Relaxed structures from a DFT study of Si2Cl6 adsorbed on amorphous InGaZnO4 with 6.9 OH per nm²

They can include metastable forms and reference structures, such as a clean host or a free molecule. Learned potentials proposed many of the starting structures, and made any amorphous part.

A slab (Cl6Ga12H14In12O55Si2Zn12), relaxed in r2SCAN+rVV10 with the first 49 atoms held:
113
Lattice="10.829 0 0 0.3179 10.7511 0 0 0 33" pbc="T T F"
H 6.159 1.301 5.038
H 9.985 6.903 5
O 6.706 1.677 5.732
H 1.831 8.44 5.737
O 10.09 6.826 5.95
H 6.772 5.285 6.134
O 8.868 9.608 6.05
O 2.513 8.651 6.381
H 3.297 10.146 6.561
Zn 3.717 7.121 6.902
Zn 6.086 3.032 7.03
O 6.423 4.947 6.963
O 2.601 5.678 7.016
In 7.698 0.346 7.124
Zn 0.766 6.134 7.088
Ga 9.493 8.29 7.071
O 3.888 10.652 7.162
O 5.386 7.717 7.442
O 4.489 2.702 8.114
O 0.259 7.92 8.051
O 1.716 3.176 8.243
Zn 1.709 9.127 8.236
Ga 4.83 9.322 8.173
O 7.258 2.042 8.269
In 2.622 1.39 8.402
H 9.552 5.044 8.396
O 10.501 5.272 8.447
O 8.415 7.617 8.45
O 6.345 10.305 8.376
In 3.377 4.463 8.578
In 6.727 6.307 8.645
O 9.246 10.389 8.787
O 0.994 0.127 8.881
O 3.435 8.629 9.243
In 5.629 1.426 9.6
O 8.09 4.944 9.619
O 4.987 5.459 9.582
Ga 10.218 0.599 9.681
O 9.913 2.411 9.734
Zn 8.079 2.971 9.749
In 10.23 7.105 9.838
In 7.68 9.351 9.783
In 0.573 3.853 9.89
O 3.678 0.929 10.12
O 2.184 5.177 10.183
Zn 4.381 7.154 10.381
O 6.287 7.765 10.385
O 6.467 2.804 10.964
Zn 2.419 8.977 10.968
O 6.589 0.09 10.965
O 0.605 8.41 11.011
O 1.532 2.347 11.22
Zn 5.686 4.583 11.244
O 10.409 5.51 11.207
O 8.819 8.299 11.244
O 10.058 0.304 11.549
Ga 8.679 4.965 11.454
Ga 2.943 1.263 11.837
O 3.292 7.378 11.915
O 8.89 3.244 12.148
O 7.125 5.667 12.129
Ga 7.173 7.52 12.133
Ga 10.191 9.287 12.085
In 2.299 5.493 12.255
O 2.962 10.178 12.371
In 10.728 2.199 12.522
In 6.529 1.256 12.597
O 4.242 4.666 12.606
O 4.431 1.758 12.848
O 5.965 8.625 13.085
Zn 4.11 8.661 13.163
O 1.044 4.198 13.51
H 0.871 7.514 13.478
O 1.534 1.44 13.737
Ga 4.826 3.366 13.714
O 8.265 7.766 13.715
Zn 1.684 10.292 13.826
O 1.295 6.73 13.86
O 10.74 9.459 13.863
O 7.527 0.018 13.978
O 6.608 2.902 14
Ga 8.373 3.402 13.974
O 9.095 5.043 14.208
O 9.674 2.155 14.449
Ga 7.133 9.149 14.414
Ga 10.874 5.465 14.643
Zn 9.246 0.33 14.744
H 2.615 7.54 14.838
O 3.342 8.189 14.96
In 1.753 2.91 15.078
Ga 8.252 6.547 15.126
O 3.804 3.452 15.287
Cl 4.919 10.451 15.447
O 6.828 5.593 15.687
Zn 10.547 8.506 15.731
O 2.045 10.148 15.746
O 10.001 6.753 15.776
H 4.242 3.078 16.061
O 0.735 4.4 16.101
O 7.589 8.479 16.082
H 6.18 6.121 16.166
H 1.286 10.398 16.308
Si 3.286 9.121 16.427
O 10.254 10.291 16.401
H 6.873 8.475 16.736
H 0.874 4.779 16.973
H 9.686 10.337 17.176
Cl 1.632 7.851 17.301
Cl 4.783 7.858 17.468
Cl 2.16 1.828 17.614
Si 3.44 10.68 18.247
Cl 4.972 0.571 18.845
Cl 2.374 10.282 19.949

A slab (Cl6Ga12H14In12O55Si2Zn12), relaxed in r2SCAN+rVV10 with the first 49 atoms held:
113
Lattice="10.829 0 0 0.3179 10.7511 0 0 0 33" pbc="T T F"
H 6.159 1.301 5.038
H 9.985 6.903 5
O 6.706 1.677 5.732
H 1.831 8.44 5.737
O 10.09 6.826 5.95
H 6.772 5.285 6.134
O 8.868 9.608 6.05
O 2.513 8.651 6.381
H 3.297 10.146 6.561
Zn 3.717 7.121 6.902
Zn 6.086 3.032 7.03
O 6.423 4.947 6.963
O 2.601 5.678 7.016
In 7.698 0.346 7.124
Zn 0.766 6.134 7.088
Ga 9.493 8.29 7.071
O 3.888 10.652 7.162
O 5.386 7.717 7.442
O 4.489 2.702 8.114
O 0.259 7.92 8.051
O 1.716 3.176 8.243
Zn 1.709 9.127 8.236
Ga 4.83 9.322 8.173
O 7.258 2.042 8.269
In 2.622 1.39 8.402
H 9.552 5.044 8.396
O 10.501 5.272 8.447
O 8.415 7.617 8.45
O 6.345 10.305 8.376
In 3.377 4.463 8.578
In 6.727 6.307 8.645
O 9.246 10.389 8.787
O 0.994 0.127 8.881
O 3.435 8.629 9.243
In 5.629 1.426 9.6
O 8.09 4.944 9.619
O 4.987 5.459 9.582
Ga 10.218 0.599 9.681
O 9.913 2.411 9.734
Zn 8.079 2.971 9.749
In 10.23 7.105 9.838
In 7.68 9.351 9.783
In 0.573 3.853 9.89
O 3.678 0.929 10.12
O 2.184 5.177 10.183
Zn 4.381 7.154 10.381
O 6.287 7.765 10.385
O 6.467 2.804 10.964
Zn 2.419 8.977 10.968
O 0.565 8.506 10.882
O 6.584 0.074 10.964
O 1.545 2.364 11.115
O 10.391 5.541 11.213
Zn 5.661 4.566 11.294
Ga 8.669 4.978 11.437
O 8.762 8.328 11.443
O 9.964 0.354 11.521
Ga 2.905 1.191 11.866
O 3.315 7.308 11.916
Ga 7.118 7.544 12.089
Ga 10.274 9.349 12.074
O 8.911 3.316 12.226
O 7.171 5.718 12.214
In 2.306 5.407 12.28
O 3.063 10.095 12.33
In 10.763 2.19 12.452
In 6.56 1.272 12.578
O 4.229 4.538 12.628
O 4.473 1.624 12.855
Zn 4.119 8.607 13.148
O 6.033 8.516 13.232
O 1.644 1.334 13.444
O 0.928 4.042 13.53
Ga 4.722 3.207 13.776
O 10.831 9.624 13.808
O 1.374 6.537 13.862
O 7.516 0.046 13.998
O 6.603 2.934 13.992
Ga 8.402 3.337 14.03
Zn 1.903 10.289 14.162
H 1.906 7.251 14.277
O 8.428 7.845 14.395
O 9.762 2.118 14.451
Ga 7.175 9.191 14.514
O 9.088 4.9 14.666
O 2.904 8.664 14.72
Zn 9.282 0.33 14.783
Ga 0.25 5.308 14.798
In 1.518 2.528 15.112
Zn 10.37 8.417 15.21
O 3.625 2.988 15.255
Cl 5.183 5.875 15.292
Ga 8.586 6.413 15.542
H 3.244 8.648 15.62
O 1.391 0.615 15.977
O 10.385 6.692 15.951
H 3.841 3.511 16.053
O 0.875 4.183 16.237
O 6.773 9.093 16.31
O 9.921 9.982 16.346
H 0.679 0.381 16.586
H 6.074 9.617 16.71
H 7.043 7.715 16.769
H 1.48 4.574 16.882
O 7.3 6.707 16.892
H 9.181 9.879 16.954
Cl 6.505 2.197 17.205
Si 5.805 5.799 17.304
Cl 3.896 4.585 17.854
Cl 8.995 4.178 17.954
Si 6.97 3.945 18.178
Cl 5.153 7.336 18.529
Cl 6.565 3.753 20.159

A slab (Cl6Ga12H14In12O55Si2Zn12), relaxed in r2SCAN+rVV10 with the first 49 atoms held:
113
Lattice="10.829 0 0 0.3179 10.7511 0 0 0 33" pbc="T T F"
H 6.159 1.301 5.038
H 9.985 6.903 5
O 6.706 1.677 5.732
H 1.831 8.44 5.737
O 10.09 6.826 5.95
H 6.772 5.285 6.134
O 8.868 9.608 6.05
O 2.513 8.651 6.381
H 3.297 10.146 6.561
Zn 3.717 7.121 6.902
Zn 6.086 3.032 7.03
O 6.423 4.947 6.963
O 2.601 5.678 7.016
In 7.698 0.346 7.124
Zn 0.766 6.134 7.088
Ga 9.493 8.29 7.071
O 3.888 10.652 7.162
O 5.386 7.717 7.442
O 4.489 2.702 8.114
O 0.259 7.92 8.051
O 1.716 3.176 8.243
Zn 1.709 9.127 8.236
Ga 4.83 9.322 8.173
O 7.258 2.042 8.269
In 2.622 1.39 8.402
H 9.552 5.044 8.396
O 10.501 5.272 8.447
O 8.415 7.617 8.45
O 6.345 10.305 8.376
In 3.377 4.463 8.578
In 6.727 6.307 8.645
O 9.246 10.389 8.787
O 0.994 0.127 8.881
O 3.435 8.629 9.243
In 5.629 1.426 9.6
O 8.09 4.944 9.619
O 4.987 5.459 9.582
Ga 10.218 0.599 9.681
O 9.913 2.411 9.734
Zn 8.079 2.971 9.749
In 10.23 7.105 9.838
In 7.68 9.351 9.783
In 0.573 3.853 9.89
O 3.678 0.929 10.12
O 2.184 5.177 10.183
Zn 4.381 7.154 10.381
O 6.287 7.765 10.385
O 6.467 2.804 10.964
Zn 2.419 8.977 10.968
O 0.557 8.514 10.887
O 6.552 0.065 10.961
O 1.542 2.357 11.131
O 10.4 5.534 11.199
Zn 5.671 4.561 11.267
Ga 8.678 4.989 11.422
O 8.763 8.32 11.442
O 9.973 0.331 11.525
Ga 2.903 1.193 11.881
O 3.297 7.312 11.905
Ga 7.118 7.566 12.081
Ga 10.27 9.329 12.111
O 8.948 3.344 12.224
O 7.189 5.729 12.215
In 2.32 5.425 12.259
O 3.072 10.104 12.319
In 10.753 2.143 12.451
In 6.49 1.218 12.606
O 4.305 4.658 12.674
O 4.429 1.733 12.909
O 5.981 8.445 13.224
Zn 4.077 8.609 13.172
O 1.605 1.281 13.466
O 1.012 4.023 13.496
O 1.097 6.577 13.642
Ga 4.822 3.323 13.818
O 10.734 9.536 13.884
O 7.814 10.68 13.908
O 6.649 2.856 14.011
Ga 8.42 3.336 14.011
H 5.757 5.806 14.056
H 1.601 7.263 14.129
Zn 1.809 10.242 14.209
O 9.726 2.089 14.44
O 8.278 7.719 14.431
Ga 10.969 5.264 14.637
Ga 7.048 9.165 14.573
O 9.073 4.958 14.673
O 2.806 8.62 14.679
Zn 9.211 0.309 14.796
O 6.033 5.545 14.946
In 1.631 2.556 15.067
O 3.663 3.268 15.298
Ga 7.723 6.151 15.251
Zn 9.984 8.322 15.265
H 3.182 8.593 15.565
H 3.753 4.04 15.873
O 1.358 0.68 15.953
O 10.852 6.74 16.026
O 0.687 4.114 16.156
O 6.277 9.371 16.181
O 9.485 9.881 16.326
H 10.733 3.791 16.63
H 6.286 8.557 16.699
H 8.647 9.824 16.802
H 1.194 0.466 16.875
Cl 2.886 6.207 16.935
Cl 7.868 6.521 17.406
Si 0.907 6.662 17.375
Cl 1.008 8.545 18.183
Cl 9.734 3.733 18.663
Si 0.18 5.279 19.15
Cl 1.844 4.434 19.971
Cl 10.066 6.4 20.556

A slab (Cl6Ga12H14In12O55Si2Zn12), relaxed in r2SCAN+rVV10 with the first 49 atoms held:
113
Lattice="10.829 0 0 0.3179 10.7511 0 0 0 33" pbc="T T F"
H 6.159 1.301 5.038
H 9.985 6.903 5
O 6.706 1.677 5.732
H 1.831 8.44 5.737
O 10.09 6.826 5.95
H 6.772 5.285 6.134
O 8.868 9.608 6.05
O 2.513 8.651 6.381
H 3.297 10.146 6.561
Zn 3.717 7.121 6.902
Zn 6.086 3.032 7.03
O 6.423 4.947 6.963
O 2.601 5.678 7.016
In 7.698 0.346 7.124
Zn 0.766 6.134 7.088
Ga 9.493 8.29 7.071
O 3.888 10.652 7.162
O 5.386 7.717 7.442
O 4.489 2.702 8.114
O 0.259 7.92 8.051
O 1.716 3.176 8.243
Zn 1.709 9.127 8.236
Ga 4.83 9.322 8.173
O 7.258 2.042 8.269
In 2.622 1.39 8.402
H 9.552 5.044 8.396
O 10.501 5.272 8.447
O 8.415 7.617 8.45
O 6.345 10.305 8.376
In 3.377 4.463 8.578
In 6.727 6.307 8.645
O 9.246 10.389 8.787
O 0.994 0.127 8.881
O 3.435 8.629 9.243
In 5.629 1.426 9.6
O 8.09 4.944 9.619
O 4.987 5.459 9.582
Ga 10.218 0.599 9.681
O 9.913 2.411 9.734
Zn 8.079 2.971 9.749
In 10.23 7.105 9.838
In 7.68 9.351 9.783
In 0.573 3.853 9.89
O 3.678 0.929 10.12
O 2.184 5.177 10.183
Zn 4.381 7.154 10.381
O 6.287 7.765 10.385
O 6.467 2.804 10.964
Zn 2.419 8.977 10.968
O 0.56 8.524 10.878
O 6.545 0.07 10.965
O 10.408 5.524 11.204
O 1.565 2.357 11.263
Zn 5.668 4.589 11.289
Ga 8.681 4.971 11.436
O 8.775 8.323 11.388
O 10.022 0.372 11.527
Ga 2.942 1.212 11.842
O 3.269 7.323 11.896
O 8.888 3.27 12.143
Ga 7.153 7.54 12.134
Ga 10.239 9.367 12.055
O 7.163 5.702 12.19
In 2.246 5.43 12.278
O 2.985 10.162 12.333
In 6.573 1.314 12.555
In 10.777 2.194 12.577
O 4.199 4.568 12.602
O 4.426 1.608 12.957
O 5.929 8.496 13.15
Zn 4.047 8.566 13.18
O 0.966 4.078 13.558
O 1.131 6.679 13.686
O 7.616 0.039 13.822
O 1.526 1.329 13.839
Ga 4.694 3.275 13.771
O 10.759 9.643 13.811
Ga 8.334 3.389 13.944
O 6.547 2.962 13.982
Zn 1.828 10.213 13.992
O 8.253 7.88 14.13
H 1.703 7.32 14.165
O 9.078 4.992 14.341
O 9.637 2.18 14.423
Ga 7.04 9.311 14.371
H 4.46 0.325 14.624
Ga 10.945 5.426 14.688
O 2.746 8.634 14.67
Zn 9.258 0.408 14.826
Zn 10.153 8.402 15.099
O 5.363 10.427 15.059
In 1.502 2.751 15.312
O 3.63 3.322 15.294
Ga 8.31 6.396 15.275
H 3.087 8.631 15.575
O 10.074 6.723 15.868
H 4.107 3.092 16.104
O 6.847 5.864 16.137
O 1.041 4.641 16.151
O 6.959 9.298 16.314
O 9.466 9.887 16.287
H 6.369 6.579 16.573
H 7.876 9.584 16.607
Si 5.456 10.176 16.732
Cl 3.227 0.563 16.958
H 0.562 4.664 16.986
H 9.996 10.193 17.033
Cl 0.256 1.689 17.131
Cl 6.321 2.696 17.372
Cl 4.565 8.395 17.398
Si 6.063 0.887 18.328
Cl 7.904 0.314 19.022
Cl 4.885 1.159 19.96

A slab (Ga12H14In12O55Zn12), relaxed in r2SCAN+rVV10 with the first 49 atoms held:
105
Lattice="10.829 0 0 0.3179 10.7511 0 0 0 29" pbc="T T F"
H 6.159 1.301 5.038
H 9.985 6.903 5
O 6.706 1.677 5.732
H 1.831 8.44 5.737
O 10.09 6.826 5.95
H 6.772 5.285 6.134
O 8.868 9.608 6.05
O 2.513 8.651 6.381
H 3.297 10.146 6.561
Zn 3.717 7.121 6.902
Zn 6.086 3.032 7.03
O 6.423 4.947 6.963
O 2.601 5.678 7.016
In 7.698 0.346 7.124
Zn 0.766 6.134 7.088
Ga 9.493 8.29 7.071
O 3.888 10.652 7.162
O 5.386 7.717 7.442
O 4.489 2.702 8.114
O 0.259 7.92 8.051
O 1.716 3.176 8.243
Zn 1.709 9.127 8.236
Ga 4.83 9.322 8.173
O 7.258 2.042 8.269
In 2.622 1.39 8.402
H 9.552 5.044 8.396
O 10.501 5.272 8.447
O 8.415 7.617 8.45
O 6.345 10.305 8.376
In 3.377 4.463 8.578
In 6.727 6.307 8.645
O 9.246 10.389 8.787
O 0.994 0.127 8.881
O 3.435 8.629 9.243
In 5.629 1.426 9.6
O 8.09 4.944 9.619
O 4.987 5.459 9.582
Ga 10.218 0.599 9.681
O 9.913 2.411 9.734
Zn 8.079 2.971 9.749
In 10.23 7.105 9.838
In 7.68 9.351 9.783
In 0.573 3.853 9.89
O 3.678 0.929 10.12
O 2.184 5.177 10.183
Zn 4.381 7.154 10.381
O 6.287 7.765 10.385
O 6.467 2.804 10.964
Zn 2.419 8.977 10.968
O 6.589 0.105 10.939
O 0.589 8.436 10.949
O 10.415 5.52 11.204
O 1.511 2.341 11.342
Zn 5.7 4.606 11.263
O 8.801 8.303 11.336
Ga 8.689 4.965 11.434
O 9.983 0.295 11.521
Ga 2.917 1.184 11.822
O 3.292 7.38 11.9
Ga 10.254 9.289 12.117
O 8.939 3.273 12.174
In 2.273 5.544 12.245
O 7.167 5.689 12.171
Ga 7.17 7.551 12.158
O 2.824 10.208 12.362
In 6.489 1.27 12.573
In 10.697 2.021 12.579
O 4.23 4.673 12.608
O 4.374 1.713 12.901
O 5.916 8.686 12.965
Zn 4.042 8.703 13.122
O 1.02 4.267 13.508
Ga 4.777 3.339 13.695
H 0.969 7.657 13.654
O 1.288 6.757 13.82
O 7.392 0.042 13.945
O 8.112 7.79 13.94
O 10.751 9.513 13.873
O 1.442 1.319 13.994
O 6.578 2.971 13.973
Ga 8.372 3.362 13.961
O 9.101 4.963 14.434
Ga 6.96 9.193 14.394
Zn 1.845 10.185 14.377
O 9.6 2.067 14.454
Ga 10.93 5.545 14.667
Zn 9.13 0.245 14.77
O 3.525 9.242 14.874
In 1.715 2.993 14.985
Ga 8.339 6.482 15.213
O 3.782 3.376 15.312
H 3.249 8.612 15.546
O 10.088 6.808 15.818
Zn 10.526 8.622 15.804
H 3.996 4.119 15.889
O 6.437 9.032 16.126
O 0.939 4.517 16.155
O 6.922 6.12 16.242
H 5.543 9.384 16.22
O 1.271 9.621 16.275
H 6.508 6.974 16.443
O 9.26 9.989 16.406
H 8.341 9.79 16.636
H 0.396 4.451 16.947
H 0.996 10.272 16.927

A slab (Ga12H14In12O55Zn12), relaxed in r2SCAN+rVV10 with the first 49 atoms held:
105
Lattice="10.829 0 0 0.3179 10.7511 0 0 0 29" pbc="T T F"
H 6.159 1.301 5.038
H 9.985 6.903 5
O 6.706 1.677 5.732
H 1.831 8.44 5.737
O 10.09 6.826 5.95
H 6.772 5.285 6.134
O 8.868 9.608 6.05
O 2.513 8.651 6.381
H 3.297 10.146 6.561
Zn 3.717 7.121 6.902
Zn 6.086 3.032 7.03
O 6.423 4.947 6.963
O 2.601 5.678 7.016
In 7.698 0.346 7.124
Zn 0.766 6.134 7.088
Ga 9.493 8.29 7.071
O 3.888 10.652 7.162
O 5.386 7.717 7.442
O 4.489 2.702 8.114
O 0.259 7.92 8.051
O 1.716 3.176 8.243
Zn 1.709 9.127 8.236
Ga 4.83 9.322 8.173
O 7.258 2.042 8.269
In 2.622 1.39 8.402
H 9.552 5.044 8.396
O 10.501 5.272 8.447
O 8.415 7.617 8.45
O 6.345 10.305 8.376
In 3.377 4.463 8.578
In 6.727 6.307 8.645
O 9.246 10.389 8.787
O 0.994 0.127 8.881
O 3.435 8.629 9.243
In 5.629 1.426 9.6
O 8.09 4.944 9.619
O 4.987 5.459 9.582
Ga 10.218 0.599 9.681
O 9.913 2.411 9.734
Zn 8.079 2.971 9.749
In 10.23 7.105 9.838
In 7.68 9.351 9.783
In 0.573 3.853 9.89
O 3.678 0.929 10.12
O 2.184 5.177 10.183
Zn 4.381 7.154 10.381
O 6.287 7.765 10.385
O 6.467 2.804 10.964
Zn 2.419 8.977 10.968
O 0.569 8.494 10.882
O 6.572 0.074 10.967
O 1.554 2.394 11.145
Zn 5.452 4.399 11.192
O 10.409 5.525 11.194
Ga 8.694 4.96 11.442
O 8.783 8.366 11.404
O 10.009 0.339 11.524
Ga 2.881 1.197 11.886
O 3.3 7.313 11.894
Ga 7.138 7.684 12.07
Ga 10.307 9.337 12.106
O 8.906 3.291 12.201
In 2.264 5.426 12.288
O 3.034 10.118 12.304
O 7.402 5.871 12.438
In 10.77 2.177 12.472
In 6.467 1.198 12.63
O 4.268 4.634 12.675
O 4.423 1.725 12.871
O 5.942 8.493 13.189
Zn 4.04 8.638 13.155
O 1.627 1.299 13.481
O 0.885 4.039 13.582
Ga 4.776 3.289 13.824
O 1.336 6.536 13.8
O 10.73 9.517 13.878
O 6.613 2.868 13.994
Ga 8.426 3.223 14.025
O 7.706 10.711 14.03
Zn 1.774 10.258 14.238
H 1.811 7.26 14.251
O 8.248 7.808 14.345
O 9.727 1.987 14.422
Ga 7.703 6.066 14.415
H 5.409 6.13 14.51
Ga 6.969 9.151 14.613
O 9.005 4.83 14.657
O 2.894 8.712 14.736
Zn 9.191 0.204 14.755
Ga 0.183 5.365 14.858
In 1.509 2.537 15.116
O 6.051 5.7 15.09
O 3.621 3.204 15.281
Zn 10.066 8.226 15.325
H 3.341 8.827 15.582
H 3.712 3.938 15.9
O 1.333 0.636 16.005
O 10.522 6.627 16.031
O 0.954 4.182 16.238
O 6.08 9.167 16.174
O 9.637 9.874 16.341
H 5.995 8.271 16.515
H 0.674 0.43 16.677
H 8.889 9.84 16.945
H 0.511 4.261 17.087
